Relaxed surfaces of MoFe7As16 (P2/m)

Miller indices refer to the conventional cell with roughly a = 6.0 Å, b = 11.7 Å, c = 5.3 Å, beta = 90.2°. A slab's termination, or an adsorbate's site, needn't be the most stable one. Unless it was free, the lattice is the bulk crystal's, which may come from another functional.

A (101) slab with H added as an adsorbate (As64Fe28HMo4, net moment 2.4 μB), relaxed in RPBE with the first 56 atoms held:
97
Lattice="4.9923 13.3866 0 -14.2873 0 0 0 0 22.3416" pbc="T T F"
As -4.319 11.13 5.929
As -1.239 11.832 6.175
As -3.703 0.071 6.262
As -5.552 8.124 6.523
As -0.911 1.346 6.584
As -7.931 6.279 6.61
As -12.678 2.898 6.705
As -10.282 4.54 6.703
As -6.42 12.034 7.107
As -4.285 3.523 7.208
As -1.731 5.155 7.19
As 3.048 8.47 7.24
As -8.893 10.148 7.181
As -9.173 0.371 7.33
As -6.754 2.001 7.31
As 0.664 6.78 7.253
Mo -4.062 5.912 7.682
Mo -8.762 12.606 7.692
Fe -5.535 0.058 7.787
Fe 0.796 9.075 7.797
Fe 3.193 10.78 7.848
Fe -2.906 11.863 7.791
Fe -3.021 1.648 7.86
Fe -6.529 4.261 7.923
Fe -1.539 7.431 7.86
Fe -7.607 8.293 7.932
Fe -5.144 10.11 7.887
Fe -11.364 0.963 7.98
Fe -8.944 2.632 8.002
Fe -0.468 3.305 7.956
Fe -12.29 4.983 7.997
Fe -9.957 6.622 7.962
As -1.46 9.84 8.134
As 0.894 11.458 8.205
As -3.706 8.299 8.429
As 3.194 13.08 8.542
As -6.271 6.504 8.756
As -13.525 1.464 8.869
As -8.657 4.798 8.933
As -11.071 3.112 9
As -4.487 1.277 9.69
As 0.376 4.645 9.74
As -6.679 9.642 9.739
As -4.297 11.314 9.702
As -1.91 12.993 9.697
As -2.044 2.939 9.753
As -11.513 6.324 9.784
As -9.116 7.989 9.756
As -10.736 0.012 10.137
As -3.506 5.051 10.079
As -1.072 6.725 10.051
As 1.322 8.412 10.068
As 3.733 10.072 10.116
As -8.127 11.737 10.084
As -8.335 1.66 10.16
As -5.923 3.351 10.162
As -1.529 9.902 10.851
As 0.914 11.593 10.91
As -3.92 8.175 10.973
As 3.381 13.234 11.089
As -6.471 6.372 11.329
As -13.334 1.608 11.425
As -8.761 4.821 11.586
As -11.108 3.191 11.696
Fe -0.272 8.061 11.845
Fe -1.231 12.064 11.843
Fe -3.815 0.38 11.926
Fe -2.618 6.396 11.869
Fe 2.161 9.723 11.891
Fe -3.638 10.381 11.862
Fe -9.63 11.406 11.924
Fe -7.173 13.002 11.939
Fe -7.404 2.816 12.047
Fe 0.878 3.943 12.003
Fe -5.011 4.583 11.967
Fe -11.016 5.576 12.039
Fe -8.627 7.231 11.982
Fe -9.752 1.12 12.065
Mo -6.092 8.741 12.14
Mo -1.41 2.115 12.165
As -6.031 0.958 12.498
As -3.424 12.648 12.538
As -3.712 2.747 12.6
As -1.328 4.576 12.636
As 1.044 6.244 12.604
As -10.835 7.879 12.622
As -8.433 9.504 12.643
As -5.821 11.146 12.725
As 0.097 10.151 13.131
As -4.641 6.615 13.248
As -2.279 8.458 13.152
As 2.557 11.748 13.206
As -9.136 13.331 13.35
As -9.176 2.786 13.624
As -10.927 0.046 13.911
As -6.394 4.065 13.945
H -7.32 5.331 13.999

A (101) slab with H added as an adsorbate (As64Fe28HMo4, net moment 2.1 μB), relaxed in RPBE with the first 56 atoms held:
97
Lattice="4.9923 13.3866 0 -14.2873 0 0 0 0 22.3416" pbc="T T F"
As -4.319 11.13 5.929
As -1.239 11.832 6.175
As -3.703 0.071 6.262
As -5.552 8.124 6.523
As -0.911 1.346 6.584
As -7.931 6.279 6.61
As -12.678 2.898 6.705
As -10.282 4.54 6.703
As -6.42 12.034 7.107
As -4.285 3.523 7.208
As -1.731 5.155 7.19
As 3.048 8.47 7.24
As -8.893 10.148 7.181
As -9.173 0.371 7.33
As -6.754 2.001 7.31
As 0.664 6.78 7.253
Mo -4.062 5.912 7.682
Mo -8.762 12.606 7.692
Fe -5.535 0.058 7.787
Fe 0.796 9.075 7.797
Fe 3.193 10.78 7.848
Fe -2.906 11.863 7.791
Fe -3.021 1.648 7.86
Fe -6.529 4.261 7.923
Fe -1.539 7.431 7.86
Fe -7.607 8.293 7.932
Fe -5.144 10.11 7.887
Fe -11.364 0.963 7.98
Fe -8.944 2.632 8.002
Fe -0.468 3.305 7.956
Fe -12.29 4.983 7.997
Fe -9.957 6.622 7.962
As -1.46 9.84 8.134
As 0.894 11.458 8.205
As -3.706 8.299 8.429
As 3.194 13.08 8.542
As -6.271 6.504 8.756
As -13.525 1.464 8.869
As -8.657 4.798 8.933
As -11.071 3.112 9
As -4.487 1.277 9.69
As 0.376 4.645 9.74
As -6.679 9.642 9.739
As -4.297 11.314 9.702
As -1.91 12.993 9.697
As -2.044 2.939 9.753
As -11.513 6.324 9.784
As -9.116 7.989 9.756
As -10.736 0.012 10.137
As -3.506 5.051 10.079
As -1.072 6.725 10.051
As 1.322 8.412 10.068
As 3.733 10.072 10.116
As -8.127 11.737 10.084
As -8.335 1.66 10.16
As -5.923 3.351 10.162
As -1.54 9.901 10.855
As 0.905 11.593 10.899
As -3.936 8.179 10.98
As 3.369 13.25 11.063
As -6.491 6.401 11.318
As -13.363 1.624 11.433
As -8.757 4.841 11.632
As -11.114 3.201 11.698
Fe -0.281 8.068 11.847
Fe -3.813 0.37 11.886
Fe -5.024 4.619 11.906
Fe -2.669 6.376 11.874
Fe 2.174 9.747 11.89
Fe -3.652 10.388 11.877
Fe -9.646 11.424 11.912
Fe -1.239 12.057 11.853
Fe -7.198 13.01 11.95
Fe 0.867 3.954 12.013
Fe -9.747 1.158 12.061
Fe -7.324 2.845 12.057
Fe -11.026 5.589 12.051
Fe -8.633 7.239 12.076
Mo -6.111 8.763 12.138
Mo -1.446 2.114 12.184
As -6.02 0.945 12.49
As -1.341 4.581 12.629
As 1.033 6.254 12.627
As -10.85 7.897 12.633
As -8.455 9.54 12.614
As -3.446 12.653 12.561
As -5.836 11.165 12.741
As -3.796 2.7 12.753
As 0.085 10.154 13.129
As -2.291 8.443 13.153
As 2.543 11.773 13.189
As -4.675 6.588 13.256
As -9.162 13.354 13.334
H -8.173 6.727 13.449
As -9.126 2.86 13.6
As -10.905 0.092 13.902
As -5.91 3.63 13.883

A (101) slab with N added as an adsorbate (As64Fe28Mo4N, net moment 3.8 μB), relaxed in RPBE with the first 56 atoms held:
97
Lattice="4.9923 13.3866 0 -14.2873 0 0 0 0 22.3416" pbc="T T F"
As -4.319 11.13 5.929
As -1.239 11.832 6.175
As -3.703 0.071 6.262
As -5.552 8.124 6.523
As -0.911 1.346 6.584
As -7.931 6.279 6.61
As -12.678 2.898 6.705
As -10.282 4.54 6.703
As -6.42 12.034 7.107
As -4.285 3.523 7.208
As -1.731 5.155 7.19
As 3.048 8.47 7.24
As -8.893 10.148 7.181
As -9.173 0.371 7.33
As -6.754 2.001 7.31
As 0.664 6.78 7.253
Mo -4.062 5.912 7.682
Mo -8.762 12.606 7.692
Fe -5.535 0.058 7.787
Fe 0.796 9.075 7.797
Fe 3.193 10.78 7.848
Fe -2.906 11.863 7.791
Fe -3.021 1.648 7.86
Fe -6.529 4.261 7.923
Fe -1.539 7.431 7.86
Fe -7.607 8.293 7.932
Fe -5.144 10.11 7.887
Fe -11.364 0.963 7.98
Fe -8.944 2.632 8.002
Fe -0.468 3.305 7.956
Fe -12.29 4.983 7.997
Fe -9.957 6.622 7.962
As -1.46 9.84 8.134
As 0.894 11.458 8.205
As -3.706 8.299 8.429
As 3.194 13.08 8.542
As -6.271 6.504 8.756
As -13.525 1.464 8.869
As -8.657 4.798 8.933
As -11.071 3.112 9
As -4.487 1.277 9.69
As 0.376 4.645 9.74
As -6.679 9.642 9.739
As -4.297 11.314 9.702
As -1.91 12.993 9.697
As -2.044 2.939 9.753
As -11.513 6.324 9.784
As -9.116 7.989 9.756
As -10.736 0.012 10.137
As -3.506 5.051 10.079
As -1.072 6.725 10.051
As 1.322 8.412 10.068
As 3.733 10.072 10.116
As -8.127 11.737 10.084
As -8.335 1.66 10.16
As -5.923 3.351 10.162
As -1.534 9.903 10.836
As 0.902 11.605 10.912
As -3.935 8.171 10.974
As 3.39 13.261 11.091
As -6.497 6.38 11.336
As -13.363 1.587 11.416
As -8.752 4.829 11.65
As -11.117 3.197 11.688
Fe -3.842 0.372 11.849
Fe -0.263 8.087 11.835
Fe -1.258 12.047 11.848
Fe -5.029 4.608 11.9
Fe -2.651 6.374 11.894
Fe 2.166 9.734 11.888
Fe -3.644 10.377 11.87
Fe -9.624 11.417 11.93
Fe 0.866 3.946 11.966
Fe -8.646 7.245 11.985
Fe -7.208 12.994 11.965
Fe -9.737 1.163 12.056
Fe -7.313 2.839 12.064
Fe -11.006 5.591 12.052
Mo -6.099 8.75 12.139
Mo -1.408 2.059 12.414
As -6.027 0.936 12.467
As -3.441 12.643 12.54
As 1.03 6.246 12.601
As -10.85 7.893 12.629
As -8.442 9.506 12.603
As -5.841 11.14 12.696
As -3.85 2.692 12.801
As -1.26 4.644 12.754
As -2.293 8.468 13.139
As 0.085 10.158 13.12
As 2.558 11.783 13.153
As -4.673 6.591 13.254
N -0.641 1.016 13.616
As -9.114 2.839 13.612
As -8.849 12.776 13.819
As -10.875 0.101 13.889
As -5.892 3.64 13.899
